Relaxed structures: P-3m1 HfTe2(0001) on R3c Ag3AsSe3(11-20)

8 cells of HfTe2(0001) on 2 of Ag3AsSe3(11-20), with [1-100] along [1-10-1]; the film is strained by +4.4% and +0.0% in the plane and −1.8% along its normal. The learned potential PET-MAD placed the film on the substrate, for up to three pairs of terminations. DFT then relaxed up to 6 Å on each side of the interface, with the rest of the substrate held and the rest of the film rigid, and the same atoms of each slab alone.

The interface (48 Ag, 16 As, 16 Hf, 48 Se and 32 Te atoms), relaxed in r2SCAN+rVV10:
160
Lattice="7.1638 0 0 -0.1674 15.8674 0 0 0 48" pbc="T T F"
Se 2.589 0.184 6.828
Se 6.087 8.117 6.828
Se 4.014 4.01 7.401
Se 0.349 11.944 7.401
Ag 4.041 6.663 7.518
Ag 0.375 14.596 7.518
Ag 0.713 1.502 7.832
Ag 4.211 9.436 7.832
As 3.807 0.775 8.827
Se 1.609 6.748 8.757
As 0.142 8.708 8.827
Se 5.107 14.681 8.757
Ag 1.893 3.821 8.894
Ag 5.391 11.754 8.894
As 5.469 4.712 9.147
As 1.803 12.645 9.147
Se 6.845 2.76 9.721
Se 3.179 10.694 9.721
Ag 3.541 7.654 10.262
Ag -0.125 15.587 10.262
Se 2.557 0.07 10.844
Se 6.056 8.004 10.844
Se 3.93 4.34 10.993
Se 0.265 12.274 10.993
Ag 1.257 5.85 11.184
Ag 4.755 13.783 11.184
Ag 1.863 2.37 11.789
Ag 5.361 10.304 11.789
Ag 5.138 2.389 12.305
Ag 1.472 10.323 12.305
Ag 5.187 5.526 12.826
Ag 1.522 13.46 12.826
Se 6.269 0.176 12.895
Se 2.604 8.11 12.895
Se 0.558 4.274 13.082
Se 4.056 12.207 13.082
Ag 0.161 7.743 13.622
Ag 3.659 15.676 13.622
Se 3.593 2.936 14.623
Se -0.073 10.869 14.623
As 0.408 0.924 14.81
As 2.157 4.891 14.81
As 3.906 8.858 14.81
As 5.655 12.825 14.81
Se 5.342 6.902 14.997
Se 1.676 14.836 14.997
Ag 5.575 3.776 15.997
Ag 1.91 11.71 15.997
Se 5.973 0.307 16.537
Se 2.307 8.24 16.537
Se 0.855 4.143 16.724
Se 4.353 12.076 16.724
Ag 3.438 1.56 16.794
Ag 6.936 9.493 16.794
Ag 6.887 6.356 17.315
Ag 3.222 14.29 17.315
Ag 3.305 6.356 17.981
Ag 6.804 14.29 17.981
Ag 7.02 1.56 18.502
Ag 3.355 9.493 18.502
Se 4.437 4.143 18.572
Se 0.771 12.076 18.572
Se 2.391 0.307 18.759
Se 5.889 8.24 18.759
Ag 1.994 3.776 19.299
Ag 5.492 11.71 19.299
Se 1.76 6.902 20.299
Se 5.258 14.836 20.299
As 3.99 0.924 20.486
As 5.739 4.891 20.486
As 0.324 8.858 20.486
As 2.073 12.825 20.486
Se 0.011 2.936 20.673
Se 3.509 10.869 20.673
Ag 3.743 7.743 21.674
Ag 0.077 15.676 21.674
Se 4.14 4.274 22.214
Se 0.474 12.207 22.214
Se 2.688 0.176 22.401
Se 6.186 8.11 22.401
Ag 1.605 5.526 22.471
Ag 5.104 13.46 22.471
Ag 1.556 2.389 22.991
Ag 5.054 10.323 22.991
Ag 1.298 10.37 23.846
Ag 5.004 2.497 23.928
Ag 5.183 5.564 24.182
Ag 1.454 13.498 24.201
Se 6.224 0.217 24.259
Se 2.472 8.09 24.258
Se 0.542 4.276 24.394
Se 4.056 12.195 24.386
Ag 3.59 15.605 24.867
Ag 0.025 7.673 25.03
Se 3.405 2.828 26.134
Se 6.955 10.663 26.124
As 5.686 12.734 26.112
As 0.38 0.974 26.158
As 2.102 4.896 26.161
As 3.728 8.852 26.19
Se 5.164 6.868 26.431
Se 1.643 14.832 26.416
Ag 2.058 11.713 26.708
Ag 5.67 3.752 26.834
Ag 4.038 14.909 27.597
Ag 0.17 7.021 27.925
Se 0.68 4.368 27.997
Se 4.231 12.274 27.95
Se 6.323 0.422 28.131
Se 2.464 8.211 28.12
Ag 4.125 1.82 28.413
Ag 0.614 10.011 28.545
Te 3.394 1.073 31.028
Te 6.954 3.042 31.048
Te 3.381 5.058 31.006
Te 6.946 7.052 31.018
Te 6.915 10.981 31.048
Te 3.362 9.027 31.14
Te 3.278 12.966 31.121
Te 6.852 14.927 31.102
Hf 4.608 3.099 32.744
Hf 1.018 5.041 32.722
Hf 1.006 1.089 32.772
Hf 4.593 7.037 32.761
Hf 1.002 9.003 32.806
Hf 4.53 10.989 32.817
Hf 0.952 12.993 32.818
Hf 4.509 14.948 32.782
Te 2.253 3.075 34.447
Te 5.825 1.106 34.472
Te 5.834 5.06 34.455
Te 2.22 6.999 34.464
Te 5.808 9.007 34.498
Te 2.169 11.003 34.518
Te 5.746 12.972 34.502
Te 2.144 15.011 34.478
Te 3.489 1.098 37.774
Te 7.05 3.081 37.774
Te 3.447 5.064 37.774
Te 7.008 7.048 37.774
Te 3.405 9.031 37.774
Te 6.966 11.015 37.774
Te 3.363 12.998 37.774
Te 6.924 14.981 37.774
Hf 1.128 1.099 39.48
Hf 4.689 3.082 39.48
Hf 1.086 5.066 39.48
Hf 4.647 7.049 39.48
Hf 1.044 9.033 39.48
Hf 4.605 11.016 39.48
Hf 1.003 13 39.48
Hf 4.564 14.983 39.48
Te 5.925 1.112 41.192
Te 2.322 3.095 41.192
Te 5.883 5.078 41.192
Te 2.28 7.062 41.192
Te 5.841 9.045 41.192
Te 2.239 11.029 41.192
Te 5.799 13.012 41.192
Te 2.197 14.995 41.192

The strained slab of P-3m1 HfTe2(0001) alone (16 Hf and 32 Te atoms), relaxed in r2SCAN+rVV10:
48
Lattice="7.1638 0 0 -0.1674 15.8674 0 0 0 24" pbc="T T F"
Te 3.417 1.071 6.936
Te 6.977 3.056 6.935
Te 3.375 5.038 6.936
Te 6.936 7.023 6.937
Te 3.332 9.005 6.936
Te 6.893 10.989 6.937
Te 3.289 12.973 6.937
Te 6.852 14.956 6.936
Hf 1.054 1.073 8.647
Hf 4.615 3.056 8.648
Hf 1.012 5.039 8.647
Hf 4.574 7.022 8.648
Hf 0.973 9.007 8.649
Hf 4.535 10.989 8.648
Hf 0.934 12.974 8.647
Hf 4.492 14.956 8.648
Te 5.854 1.088 10.354
Te 2.252 3.071 10.352
Te 5.814 5.054 10.352
Te 2.211 7.037 10.353
Te 5.771 9.023 10.354
Te 2.169 11.006 10.354
Te 5.732 12.989 10.352
Te 2.128 14.973 10.352
Te 3.501 1.095 13.646
Te 7.062 3.079 13.646
Te 3.459 5.062 13.646
Te 7.02 7.046 13.646
Te 3.417 9.029 13.646
Te 6.978 11.012 13.646
Te 3.376 12.996 13.646
Te 6.936 14.979 13.646
Hf 1.14 1.097 15.352
Hf 4.701 3.08 15.352
Hf 1.098 5.064 15.352
Hf 4.659 7.047 15.352
Hf 1.057 9.031 15.352
Hf 4.617 11.014 15.352
Hf 1.015 12.997 15.352
Hf 4.576 14.981 15.352
Te 5.937 1.109 17.065
Te 2.334 3.093 17.065
Te 5.895 5.076 17.065
Te 2.292 7.06 17.065
Te 5.853 9.043 17.065
Te 2.251 11.026 17.065
Te 5.812 13.01 17.065
Te 2.209 14.993 17.065
